Relaxed structures: In0.75Ga0.25As/In0.5Ga0.5As on In0.5Al0.5As(001)

Each layer is strained to the substrate's lattice, and an alloy is one quasirandom cell.

Bulk In0.75Ga0.25As, strained in its (001) plane (16 As, 4 Ga and 12 In atoms), relaxed in r2SCAN+rVV10:
32
Lattice="8.3099 0 0 0 8.3099 0 0 0 12.1711" pbc="T T T"
In 4.172 0.021 0.737
In 8.292 0.025 0.724
Ga 4.175 4.135 0.737
In 8.295 4.133 0.724
As 2.187 4.14 2.188
As 6.128 4.154 2.215
As 2.085 0.007 2.282
As 6.225 0 2.31
In 2.142 2.098 3.825
In 6.171 2.1 3.831
In 2.145 6.207 3.831
In 6.176 6.209 3.835
As 0.002 2.088 5.294
As 8.306 6.222 5.322
As 4.156 2.078 5.504
As 4.174 6.231 5.53
Ga 4.17 0.017 6.891
In 8.286 0.018 6.873
Ga 4.173 4.137 6.885
In 8.287 4.139 6.87
As 2.177 0 8.308
As 2.17 4.155 8.28
As 6.123 0.095 8.397
As 6.136 4.063 8.37
In 2.124 2.094 9.864
Ga 6.17 2.097 9.86
In 2.137 6.215 9.863
In 6.179 6.218 9.863
As 8.206 2.079 11.26
As 4.246 2.173 11.408
As 0.004 6.235 11.354
As 4.158 6.136 11.501

A superlattice of the two layers (48 As, 17 Ga and 31 In atoms), relaxed in r2SCAN:
96
Lattice="8.3099 0 0 0 8.3099 0 0 0 35.8318" pbc="T T T"
In 4.168 8.287 0.729
Ga 4.171 4.176 0.766
In 8.3 4.178 0.774
In 8.297 8.281 0.765
As 2.192 4.19 2.223
As 6.123 4.163 2.242
As 2.099 8.276 2.3
As 6.212 8.301 2.32
In 2.146 2.096 3.804
In 6.169 2.096 3.835
In 2.15 6.213 3.89
In 6.172 6.212 3.861
As 0.008 2.087 5.286
As 8.298 6.225 5.348
As 4.151 2.078 5.5
As 4.183 6.232 5.561
Ga 4.17 0.025 6.898
In 8.285 0.026 6.878
Ga 4.172 4.131 6.892
In 8.287 4.131 6.875
As 2.177 0.002 8.307
As 2.171 4.152 8.284
As 6.123 0.099 8.397
As 6.134 4.06 8.374
In 2.127 2.091 9.861
Ga 6.168 2.095 9.855
In 2.14 6.218 9.859
In 6.177 6.221 9.86
As 8.206 2.076 11.241
As 0.006 6.239 11.343
As 4.247 2.162 11.402
As 4.158 6.144 11.504
In 4.171 0.026 12.926
In 8.291 0.032 12.877
Ga 4.176 4.128 12.886
In 8.296 4.127 12.865
As 2.183 4.113 14.321
As 6.133 4.143 14.349
As 2.063 0.031 14.455
As 6.246 0.009 14.484
In 2.115 6.188 15.928
In 2.116 2.116 16.017
In 6.201 2.119 15.996
In 6.201 6.189 15.966
As 8.298 2.189 17.535
As 0.012 6.123 17.474
As 4.176 2.076 17.641
As 4.148 6.231 17.579
Ga 8.293 4.181 18.949
Ga 4.166 4.176 18.957
Ga 4.171 8.284 18.971
In 8.292 8.291 18.96
As 2.074 4.159 20.272
As 6.229 4.238 20.342
As 2.184 0.002 20.383
As 6.125 8.217 20.454
In 2.122 2.12 21.896
In 6.198 2.11 21.891
In 2.11 6.197 21.893
Ga 6.191 6.19 21.852
As 8.19 6.229 23.27
As 0.003 2.071 23.401
As 4.27 6.127 23.39
As 4.162 2.188 23.522
Ga 4.201 4.199 24.914
In 8.273 4.193 24.902
In 4.195 8.274 24.91
In 8.263 8.263 24.908
As 2.184 4.264 26.312
As 6.132 4.16 26.431
As 2.075 8.2 26.423
As 6.229 0.006 26.543
In 2.111 2.11 27.823
Ga 6.194 2.116 27.845
Ga 2.117 6.196 27.815
Ga 6.202 6.205 27.83
As 0.004 6.134 29.125
As 8.204 2.181 29.236
As 4.16 6.231 29.234
As 4.258 2.074 29.345
Ga 4.187 4.19 30.64
Ga 8.27 4.197 30.621
In 8.275 8.275 30.648
Ga 4.196 8.27 30.658
As 2.07 4.163 31.917
As 2.185 -0.001 32.039
As 6.232 4.264 32.045
As 6.128 8.195 32.168
In 2.117 2.124 33.543
In 6.203 2.115 33.559
In 2.107 6.192 33.555
Ga 6.193 6.186 33.585
As 8.216 6.226 34.98
As 0.011 2.077 35.068
As 4.239 6.115 35.082
As 4.154 2.194 35.168
